Relaxed structures from a DFT study of the etch step (*Ge)2GeF2 + HF(g) + H2O(g) → (*Ge)GeF3 + *GeH + H2O(g) (HF breaking the Ge-Ge back bond, with H2O as the proton's relay; once the site has reacted with 1 HF) on Ge(100)-(2×1), with one H on each dimer atom

They can include metastable forms, forms that only their symmetry keeps from distorting, and reference structures, such as a clean host or a free molecule. Many lattices were held, and may come from another functional. Learned potentials proposed many of the starting structures, and made any amorphous part.

A slab (3 F, 56 Ge, 27 H and 1 O atoms), relaxed in r2SCAN+rVV10 with the first 32 atoms held:
87
Lattice="11.3135 0 0 0 11.3135 0 0 0 27.5" pbc="T T F"
H 3.677 0.849 6.007
H 9.331 0.846 6
H 4.808 1.98 6.007
H 10.467 1.982 6
H 0.846 3.674 6
H 6.505 3.677 6.007
H 1.982 4.811 6
H 7.637 4.808 6.007
H 3.674 6.503 6
H 9.334 6.505 6.007
H 4.811 7.639 6
H 10.465 7.637 6.007
H 0.849 9.334 6.007
H 6.503 9.331 6
H 1.98 10.465 6.007
H 7.639 10.467 6
Ge 2.828 0 6.937
Ge 8.485 0 6.937
Ge 0 2.828 6.937
Ge 5.657 2.828 6.937
Ge 2.828 5.657 6.937
Ge 8.485 5.657 6.937
Ge 0 8.485 6.937
Ge 5.657 8.485 6.937
Ge 1.414 1.414 8.352
Ge 7.071 1.414 8.352
Ge 4.243 4.243 8.352
Ge 9.899 4.243 8.352
Ge 1.414 7.071 8.352
Ge 7.071 7.071 8.352
Ge 4.243 9.899 8.352
Ge 9.899 9.899 8.352
Ge 11.29 0.022 9.762
Ge 2.826 2.845 9.765
Ge 8.513 2.8 9.764
Ge 0.003 5.643 9.758
Ge 5.629 5.686 9.762
Ge 2.848 8.467 9.766
Ge 8.469 8.489 9.767
Ge 5.672 11.306 9.758
Ge 4.26 1.423 11.13
Ge 7.069 4.245 11.081
Ge 9.878 7.044 11.136
Ge 1.411 9.902 11.097
Ge 1.411 4.247 11.213
Ge 7.067 9.902 11.221
Ge 9.9 1.407 11.269
Ge 4.25 7.084 11.268
Ge 5.711 2.843 12.5
Ge 8.448 5.609 12.518
Ge 11.31 8.48 12.466
Ge 2.834 11.307 12.472
Ge 0.029 2.842 12.684
Ge 2.789 5.669 12.682
Ge 5.656 8.54 12.714
Ge 8.465 11.281 12.703
Ge 1.482 1.337 14.003
Ge 7.014 1.453 14.039
Ge 4.223 4.112 13.961
Ge 9.865 4.291 14.014
Ge 7.197 7.097 14.011
Ge 1.347 7.168 14.026
Ge 9.979 9.821 14.019
Ge 4.161 9.994 14.057
Ge 5.543 5.744 15.188
Ge 5.124 0.541 15.315
Ge 3.334 2.279 15.295
Ge 10.815 6.166 15.275
Ge 9.072 7.951 15.319
Ge 2.299 9.026 15.309
Ge 0.527 10.79 15.274
Ge 8.544 2.78 15.395
F 4.303 6.872 15.76
H 9.525 1.795 16.071
F 6.191 9.081 16.206
H 7.803 3.537 16.51
H 2.948 2.729 16.721
H 11.195 5.774 16.722
H 0.123 11.191 16.713
H 5.467 0.245 16.785
F 6.058 5.258 16.831
H 8.717 8.297 16.78
H 2.62 8.682 16.775
H 6.072 8.527 17.005
H 5.904 6.706 17.849
O 5.976 7.614 18.2
H 6.8 7.63 18.699

A slab (3 F, 56 Ge, 27 H and 1 O atoms), relaxed in r2SCAN+rVV10 with the first 32 atoms held:
87
Lattice="11.3135 0 0 0 11.3135 0 0 0 27.5" pbc="T T F"
H 3.677 0.849 6.007
H 9.331 0.846 6
H 4.808 1.98 6.007
H 10.467 1.982 6
H 0.846 3.674 6
H 6.505 3.677 6.007
H 1.982 4.811 6
H 7.637 4.808 6.007
H 3.674 6.503 6
H 9.334 6.505 6.007
H 4.811 7.639 6
H 10.465 7.637 6.007
H 0.849 9.334 6.007
H 6.503 9.331 6
H 1.98 10.465 6.007
H 7.639 10.467 6
Ge 2.828 0 6.937
Ge 8.485 0 6.937
Ge 0 2.828 6.937
Ge 5.657 2.828 6.937
Ge 2.828 5.657 6.937
Ge 8.485 5.657 6.937
Ge 0 8.485 6.937
Ge 5.657 8.485 6.937
Ge 1.414 1.414 8.352
Ge 7.071 1.414 8.352
Ge 4.243 4.243 8.352
Ge 9.899 4.243 8.352
Ge 1.414 7.071 8.352
Ge 7.071 7.071 8.352
Ge 4.243 9.899 8.352
Ge 9.899 9.899 8.352
Ge 0.011 5.639 9.744
Ge 5.67 0.001 9.78
Ge 11.291 0.024 9.761
Ge 2.824 2.846 9.77
Ge 8.51 2.799 9.764
Ge 5.631 5.68 9.764
Ge 2.855 8.458 9.76
Ge 8.466 8.49 9.763
Ge 7.096 4.268 11.09
Ge 9.913 7.06 11.103
Ge 1.424 9.902 11.08
Ge 4.273 1.466 11.165
Ge 1.385 4.23 11.214
Ge 7.05 9.874 11.233
Ge 9.896 1.409 11.267
Ge 4.241 7.064 11.27
Ge 8.518 5.631 12.484
Ge 0.009 8.489 12.452
Ge 2.839 11.306 12.458
Ge 5.754 2.893 12.555
Ge 0.006 2.839 12.714
Ge 2.736 5.674 12.673
Ge 5.649 8.484 12.733
Ge 8.464 11.269 12.678
Ge 1.45 1.285 13.991
Ge 7.033 1.429 14.035
Ge 4.126 4.092 13.972
Ge 7.227 7.045 13.973
Ge 1.301 7.154 14.041
Ge 9.954 9.798 13.991
Ge 4.139 9.957 14.033
Ge 9.847 4.302 14.055
H 6.502 5.953 14.798
Ge 5.128 0.499 15.276
Ge 3.295 2.199 15.283
Ge 10.784 6.179 15.334
Ge 9.036 7.958 15.311
Ge 2.268 9.016 15.301
Ge 0.482 10.76 15.258
Ge 8.431 2.854 15.416
F 4.726 7.293 15.845
Ge 4.536 5.552 15.899
H 9.336 1.979 16.309
H 7.478 3.648 16.317
H 5.498 0.143 16.733
H 2.948 2.644 16.718
F 2.988 5.523 16.714
H 8.622 8.445 16.712
H 0.091 11.177 16.694
H 11.212 5.822 16.768
H 2.595 8.682 16.767
F 5.605 5.144 17.231
H 7.417 5.56 17.516
O 8.372 5.726 17.506
H 8.536 6.278 18.276

A slab (3 F, 56 Ge, 27 H and 1 O atoms), relaxed in r2SCAN+rVV10 with the first 32 atoms held:
87
Lattice="11.3135 0 0 0 11.3135 0 0 0 27.5" pbc="T T F"
H 3.677 0.849 6.007
H 9.331 0.846 6
H 4.808 1.98 6.007
H 10.467 1.982 6
H 0.846 3.674 6
H 6.505 3.677 6.007
H 1.982 4.811 6
H 7.637 4.808 6.007
H 3.674 6.503 6
H 9.334 6.505 6.007
H 4.811 7.639 6
H 10.465 7.637 6.007
H 0.849 9.334 6.007
H 6.503 9.331 6
H 1.98 10.465 6.007
H 7.639 10.467 6
Ge 2.828 0 6.937
Ge 8.485 0 6.937
Ge 0 2.828 6.937
Ge 5.657 2.828 6.937
Ge 2.828 5.657 6.937
Ge 8.485 5.657 6.937
Ge 0 8.485 6.937
Ge 5.657 8.485 6.937
Ge 1.414 1.414 8.352
Ge 7.071 1.414 8.352
Ge 4.243 4.243 8.352
Ge 9.899 4.243 8.352
Ge 1.414 7.071 8.352
Ge 7.071 7.071 8.352
Ge 4.243 9.899 8.352
Ge 9.899 9.899 8.352
Ge 11.287 0.022 9.763
Ge 2.829 2.843 9.764
Ge 8.512 2.797 9.766
Ge 0.004 5.643 9.755
Ge 5.63 5.688 9.761
Ge 2.849 8.469 9.765
Ge 8.47 8.487 9.77
Ge 5.676 11.303 9.761
Ge 4.272 1.43 11.132
Ge 7.069 4.245 11.08
Ge 9.884 7.043 11.137
Ge 1.409 9.9 11.094
Ge 1.409 4.242 11.205
Ge 7.074 9.901 11.228
Ge 9.886 1.394 11.274
Ge 4.255 7.091 11.266
Ge 2.829 0.003 12.46
Ge 5.711 2.857 12.512
Ge 8.461 5.597 12.515
Ge 11.307 8.485 12.47
Ge 0.019 2.837 12.669
Ge 2.786 5.677 12.66
Ge 5.67 8.535 12.721
Ge 8.454 11.274 12.732
Ge 1.47 1.339 13.989
Ge 4.204 4.14 13.951
Ge 9.867 4.27 14.021
Ge 7.216 7.08 14.008
Ge 1.342 7.151 14.013
Ge 9.97 9.8 14.041
Ge 4.161 10.01 14.041
Ge 7.008 1.468 14.061
Ge 5.628 5.666 15.197
Ge 5.089 0.585 15.305
Ge 3.298 2.312 15.278
Ge 10.83 6.136 15.277
Ge 9.092 7.916 15.34
Ge 2.291 9.025 15.276
Ge 0.525 10.79 15.267
Ge 8.634 2.688 15.41
H 9.676 1.625 15.828
F 7.095 9.922 15.765
F 4.5 6.825 15.995
H 6.533 9.468 16.44
H 2.904 2.752 16.705
H 8.055 3.311 16.685
F 6.277 4.966 16.667
H 11.236 5.738 16.715
H 2.625 8.683 16.749
H 0.175 11.177 16.722
H 5.361 0.301 16.8
H 8.75 8.201 16.813
H 5.174 8.041 16.971
O 5.651 8.781 17.401
H 4.965 9.382 17.713

A slab (3 F, 56 Ge, 27 H and 1 O atoms), relaxed in r2SCAN+rVV10 with the first 32 atoms held:
87
Lattice="11.3135 0 0 0 11.3135 0 0 0 27.5" pbc="T T F"
H 3.677 0.849 6.007
H 9.331 0.846 6
H 4.808 1.98 6.007
H 10.467 1.982 6
H 0.846 3.674 6
H 6.505 3.677 6.007
H 1.982 4.811 6
H 7.637 4.808 6.007
H 3.674 6.503 6
H 9.334 6.505 6.007
H 4.811 7.639 6
H 10.465 7.637 6.007
H 0.849 9.334 6.007
H 6.503 9.331 6
H 1.98 10.465 6.007
H 7.639 10.467 6
Ge 2.828 0 6.937
Ge 8.485 0 6.937
Ge 0 2.828 6.937
Ge 5.657 2.828 6.937
Ge 2.828 5.657 6.937
Ge 8.485 5.657 6.937
Ge 0 8.485 6.937
Ge 5.657 8.485 6.937
Ge 1.414 1.414 8.352
Ge 7.071 1.414 8.352
Ge 4.243 4.243 8.352
Ge 9.899 4.243 8.352
Ge 1.414 7.071 8.352
Ge 7.071 7.071 8.352
Ge 4.243 9.899 8.352
Ge 9.899 9.899 8.352
Ge 11.29 0.023 9.762
Ge 2.825 2.845 9.764
Ge 8.512 2.801 9.766
Ge 0.004 5.643 9.758
Ge 5.628 5.688 9.761
Ge 2.848 8.468 9.767
Ge 8.468 8.489 9.767
Ge 5.673 11.306 9.758
Ge 4.261 1.425 11.129
Ge 7.068 4.248 11.082
Ge 9.878 7.044 11.134
Ge 1.411 9.904 11.097
Ge 1.413 4.248 11.214
Ge 7.069 9.902 11.223
Ge 9.9 1.408 11.269
Ge 4.251 7.085 11.27
Ge 5.709 2.844 12.499
Ge 8.447 5.613 12.519
Ge 11.312 8.479 12.463
Ge 2.836 11.31 12.471
Ge 0.03 2.842 12.686
Ge 2.793 5.666 12.684
Ge 5.658 8.54 12.715
Ge 8.468 11.281 12.705
Ge 1.483 1.336 14.004
Ge 7.014 1.454 14.036
Ge 4.225 4.108 13.968
Ge 9.864 4.293 14.015
Ge 7.196 7.097 14.015
Ge 1.345 7.165 14.023
Ge 9.98 9.816 14.018
Ge 4.162 9.995 14.056
Ge 5.541 5.745 15.193
Ge 5.126 0.54 15.315
Ge 3.334 2.275 15.301
Ge 10.814 6.168 15.277
Ge 9.071 7.952 15.325
Ge 2.299 9.024 15.303
Ge 0.527 10.788 15.269
Ge 8.531 2.792 15.396
F 4.282 6.867 15.734
H 9.502 1.816 16.098
F 6.144 9.031 16.288
H 7.774 3.561 16.493
H 2.95 2.722 16.729
H 11.202 5.775 16.722
H 0.128 11.188 16.709
H 5.477 0.239 16.783
H 8.715 8.302 16.783
H 2.621 8.684 16.77
F 6.034 5.284 16.851
H 5.925 8.5 17.076
H 5.703 6.687 17.915
O 5.665 7.593 18.276
H 6.373 7.642 18.926

A slab (3 F, 56 Ge, 27 H and 1 O atoms), relaxed in r2SCAN+rVV10 with the first 32 atoms held:
87
Lattice="11.3135 0 0 0 11.3135 0 0 0 27.5" pbc="T T F"
H 3.677 0.849 6.007
H 9.331 0.846 6
H 4.808 1.98 6.007
H 10.467 1.982 6
H 0.846 3.674 6
H 6.505 3.677 6.007
H 1.982 4.811 6
H 7.637 4.808 6.007
H 3.674 6.503 6
H 9.334 6.505 6.007
H 4.811 7.639 6
H 10.465 7.637 6.007
H 0.849 9.334 6.007
H 6.503 9.331 6
H 1.98 10.465 6.007
H 7.639 10.467 6
Ge 2.828 0 6.937
Ge 8.485 0 6.937
Ge 0 2.828 6.937
Ge 5.657 2.828 6.937
Ge 2.828 5.657 6.937
Ge 8.485 5.657 6.937
Ge 0 8.485 6.937
Ge 5.657 8.485 6.937
Ge 1.414 1.414 8.352
Ge 7.071 1.414 8.352
Ge 4.243 4.243 8.352
Ge 9.899 4.243 8.352
Ge 1.414 7.071 8.352
Ge 7.071 7.071 8.352
Ge 4.243 9.899 8.352
Ge 9.899 9.899 8.352
Ge 5.671 0.002 9.754
Ge 11.288 0.024 9.764
Ge 2.829 2.844 9.767
Ge 8.51 2.801 9.768
Ge 0.01 5.639 9.76
Ge 5.631 5.681 9.763
Ge 2.846 8.464 9.763
Ge 8.471 8.486 9.766
Ge 4.273 1.437 11.139
Ge 7.065 4.242 11.093
Ge 9.883 7.04 11.134
Ge 1.412 9.902 11.091
Ge 1.416 4.241 11.221
Ge 7.078 9.92 11.201
Ge 9.9 1.414 11.273
Ge 4.241 7.072 11.263
Ge 2.829 0.006 12.457
Ge 5.711 2.854 12.537
Ge 8.452 5.608 12.52
Ge 11.312 8.482 12.461
Ge 0.022 2.854 12.697
Ge 2.796 5.652 12.702
Ge 5.645 8.563 12.656
Ge 8.462 11.291 12.704
Ge 7.179 7.144 13.943
Ge 1.494 1.344 14.003
Ge 4.238 4.128 14.025
Ge 1.33 7.152 14.024
Ge 9.984 9.828 14.011
Ge 4.162 9.998 14.02
Ge 7.02 1.454 14.068
Ge 9.841 4.285 14.052
Ge 5.68 5.715 15.198
Ge 5.132 0.515 15.327
Ge 3.342 2.257 15.329
Ge 10.78 6.182 15.29
Ge 9.037 7.976 15.3
Ge 2.307 9.013 15.279
Ge 0.542 10.785 15.263
Ge 8.658 2.648 15.426
H 9.743 1.58 15.713
F 4.575 6.688 16.215
F 6.634 5.066 16.52
H 2.882 2.659 16.744
H 11.157 5.826 16.747
H 8.608 8.344 16.736
H 2.664 8.663 16.738
H 0.163 11.16 16.714
H 5.487 0.084 16.76
H 8.129 3.174 16.758
F 5.485 2.7 17.585
H 4.498 5.615 17.766
H 5.135 3.545 17.884
O 4.404 4.867 18.379
H 3.458 4.758 18.513

A slab (3 F, 56 Ge, 27 H and 1 O atoms), relaxed in r2SCAN+rVV10 with the first 32 atoms held:
87
Lattice="11.3135 0 0 0 11.3135 0 0 0 27.5" pbc="T T F"
H 3.677 0.849 6.007
H 9.331 0.846 6
H 4.808 1.98 6.007
H 10.467 1.982 6
H 0.846 3.674 6
H 6.505 3.677 6.007
H 1.982 4.811 6
H 7.637 4.808 6.007
H 3.674 6.503 6
H 9.334 6.505 6.007
H 4.811 7.639 6
H 10.465 7.637 6.007
H 0.849 9.334 6.007
H 6.503 9.331 6
H 1.98 10.465 6.007
H 7.639 10.467 6
Ge 2.828 0 6.937
Ge 8.485 0 6.937
Ge 0 2.828 6.937
Ge 5.657 2.828 6.937
Ge 2.828 5.657 6.937
Ge 8.485 5.657 6.937
Ge 0 8.485 6.937
Ge 5.657 8.485 6.937
Ge 1.414 1.414 8.352
Ge 7.071 1.414 8.352
Ge 4.243 4.243 8.352
Ge 9.899 4.243 8.352
Ge 1.414 7.071 8.352
Ge 7.071 7.071 8.352
Ge 4.243 9.899 8.352
Ge 9.899 9.899 8.352
Ge 11.291 0.021 9.762
Ge 2.826 2.845 9.764
Ge 8.514 2.799 9.765
Ge 0.004 5.643 9.757
Ge 5.63 5.686 9.761
Ge 2.848 8.467 9.766
Ge 8.469 8.489 9.767
Ge 5.673 11.305 9.757
Ge 4.261 1.422 11.127
Ge 7.07 4.245 11.08
Ge 9.879 7.045 11.134
Ge 1.411 9.901 11.098
Ge 1.411 4.247 11.212
Ge 7.068 9.901 11.222
Ge 9.901 1.405 11.268
Ge 4.25 7.081 11.267
Ge 5.711 2.842 12.496
Ge 8.452 5.609 12.515
Ge 11.31 8.479 12.465
Ge 2.837 11.306 12.47
Ge 0.031 2.839 12.684
Ge 2.79 5.666 12.681
Ge 5.657 8.537 12.712
Ge 8.469 11.279 12.704
Ge 1.485 1.333 14.002
Ge 7.015 1.452 14.034
Ge 4.223 4.105 13.959
Ge 9.866 4.288 14.012
Ge 7.201 7.095 14.009
Ge 1.348 7.166 14.022
Ge 9.98 9.816 14.022
Ge 4.162 9.991 14.054
Ge 5.54 5.744 15.177
Ge 5.127 0.537 15.31
Ge 3.337 2.273 15.295
Ge 10.818 6.163 15.272
Ge 9.072 7.946 15.325
Ge 2.299 9.024 15.305
Ge 0.528 10.788 15.272
Ge 8.524 2.799 15.396
F 4.282 6.878 15.699
H 9.486 1.833 16.123
F 6.161 9.039 16.261
H 7.754 3.584 16.474
H 2.954 2.719 16.723
H 11.206 5.771 16.717
H 0.13 11.191 16.712
H 5.475 0.237 16.779
F 6.01 5.296 16.846
H 8.716 8.289 16.784
H 2.625 8.682 16.77
H 5.928 8.513 17.051
H 5.667 6.71 17.882
O 5.648 7.616 18.246
H 6.358 7.648 18.894

A slab (3 F, 56 Ge and 25 H atoms), relaxed in r2SCAN+rVV10 with the first 32 atoms held:
84
Lattice="11.3135 0 0 0 11.3135 0 0 0 27.5" pbc="T T F"
H 3.677 0.849 6.007
H 9.331 0.846 6
H 4.808 1.98 6.007
H 10.467 1.982 6
H 0.846 3.674 6
H 6.505 3.677 6.007
H 1.982 4.811 6
H 7.637 4.808 6.007
H 3.674 6.503 6
H 9.334 6.505 6.007
H 4.811 7.639 6
H 10.465 7.637 6.007
H 0.849 9.334 6.007
H 6.503 9.331 6
H 1.98 10.465 6.007
H 7.639 10.467 6
Ge 2.828 0 6.937
Ge 8.485 0 6.937
Ge 0 2.828 6.937
Ge 5.657 2.828 6.937
Ge 2.828 5.657 6.937
Ge 8.485 5.657 6.937
Ge 0 8.485 6.937
Ge 5.657 8.485 6.937
Ge 1.414 1.414 8.352
Ge 7.071 1.414 8.352
Ge 4.243 4.243 8.352
Ge 9.899 4.243 8.352
Ge 1.414 7.071 8.352
Ge 7.071 7.071 8.352
Ge 4.243 9.899 8.352
Ge 9.899 9.899 8.352
Ge 0.015 5.638 9.741
Ge 5.67 0.004 9.78
Ge 11.289 0.023 9.762
Ge 2.828 2.845 9.769
Ge 8.508 2.796 9.764
Ge 5.628 5.683 9.762
Ge 2.85 8.459 9.762
Ge 8.466 8.496 9.764
Ge 7.087 4.262 11.083
Ge 9.917 7.065 11.095
Ge 1.42 9.902 11.085
Ge 4.277 1.467 11.169
Ge 1.392 4.23 11.208
Ge 7.052 9.884 11.239
Ge 9.891 1.403 11.269
Ge 4.237 7.066 11.268
Ge 8.522 5.626 12.457
Ge 0.003 8.491 12.461
Ge 2.842 11.303 12.458
Ge 5.749 2.9 12.566
Ge 0.017 2.826 12.695
Ge 2.741 5.668 12.674
Ge 5.649 8.486 12.724
Ge 8.459 11.278 12.705
Ge 7.225 7.034 13.939
Ge 1.447 1.278 13.988
Ge 4.125 4.1 13.987
Ge 9.861 4.295 14.016
Ge 1.314 7.161 14.038
Ge 9.955 9.797 14.017
Ge 4.148 9.962 14.035
Ge 7.028 1.454 14.065
H 6.507 5.936 14.756
Ge 5.117 0.511 15.291
Ge 3.279 2.204 15.285
Ge 10.79 6.166 15.303
Ge 9.026 7.934 15.297
Ge 2.283 9.015 15.31
Ge 0.493 10.756 15.272
Ge 8.477 2.863 15.424
F 4.723 7.263 15.819
Ge 4.564 5.521 15.92
H 9.422 1.952 16.238
H 7.643 3.703 16.406
H 2.925 2.643 16.72
H 11.176 5.789 16.747
H 8.594 8.323 16.726
H 0.11 11.184 16.706
H 5.471 0.151 16.751
F 3.036 5.483 16.768
H 2.61 8.674 16.774
F 5.687 5.1 17.173

A slab (3 F, 56 Ge and 25 H atoms), relaxed in r2SCAN+rVV10 with the first 32 atoms held:
84
Lattice="11.3135 0 0 0 11.3135 0 0 0 27.5" pbc="T T F"
H 3.677 0.848 6.007
H 9.331 0.846 6
H 4.808 1.98 6.007
H 10.467 1.982 6
H 0.846 3.674 6
H 6.505 3.677 6.007
H 1.982 4.811 6
H 7.637 4.808 6.007
H 3.674 6.503 6
H 9.334 6.505 6.007
H 4.811 7.639 6
H 10.465 7.637 6.007
H 0.848 9.334 6.007
H 6.503 9.331 6
H 1.98 10.465 6.007
H 7.639 10.467 6
Ge 2.828 0 6.937
Ge 8.485 0 6.937
Ge 0 2.828 6.937
Ge 5.657 2.828 6.937
Ge 2.828 5.657 6.937
Ge 8.485 5.657 6.937
Ge 0 8.485 6.937
Ge 5.657 8.485 6.937
Ge 1.414 1.414 8.352
Ge 7.071 1.414 8.352
Ge 4.243 4.243 8.352
Ge 9.899 4.243 8.352
Ge 1.414 7.071 8.352
Ge 7.071 7.071 8.352
Ge 4.243 9.899 8.352
Ge 9.899 9.899 8.352
Ge 5.675 11.3 9.744
Ge 11.291 0.023 9.764
Ge 2.818 2.848 9.765
Ge 8.517 2.804 9.765
Ge 11.311 5.643 9.781
Ge 5.633 5.685 9.764
Ge 2.855 8.462 9.763
Ge 8.47 8.485 9.771
Ge 4.25 1.398 11.1
Ge 7.051 4.223 11.087
Ge 1.413 9.892 11.088
Ge 1.432 4.262 11.242
Ge 9.848 7.037 11.172
Ge 7.085 9.922 11.211
Ge 9.911 1.422 11.271
Ge 4.25 7.077 11.271
Ge 5.688 2.794 12.467
Ge 0.012 8.471 12.463
Ge 2.826 11.308 12.465
Ge 8.417 5.56 12.567
Ge 0.037 2.854 12.706
Ge 2.829 5.666 12.731
Ge 5.647 8.572 12.679
Ge 8.486 11.298 12.701
Ge 1.518 1.36 14.016
Ge 7.017 1.452 14.025
Ge 4.281 4.09 13.954
Ge 1.353 7.167 14.04
Ge 7.22 7.186 13.986
Ge 10.037 9.868 13.992
Ge 4.154 9.998 14.046
Ge 9.863 4.285 14.07
H 5.376 4.805 14.778
Ge 5.146 0.52 15.314
Ge 3.377 2.286 15.305
Ge 10.805 6.198 15.295
Ge 9.11 8.035 15.287
Ge 2.297 9.033 15.316
Ge 0.557 10.825 15.276
Ge 8.447 2.842 15.429
F 4.055 6.605 15.819
Ge 5.797 6.774 15.926
H 9.35 1.903 16.258
H 7.603 3.685 16.4
H 2.985 2.715 16.734
F 5.826 8.321 16.741
H 8.666 8.389 16.72
H 0.129 11.21 16.71
H 5.524 0.133 16.758
H 11.165 5.84 16.754
H 2.638 8.707 16.78
F 6.212 5.679 17.203
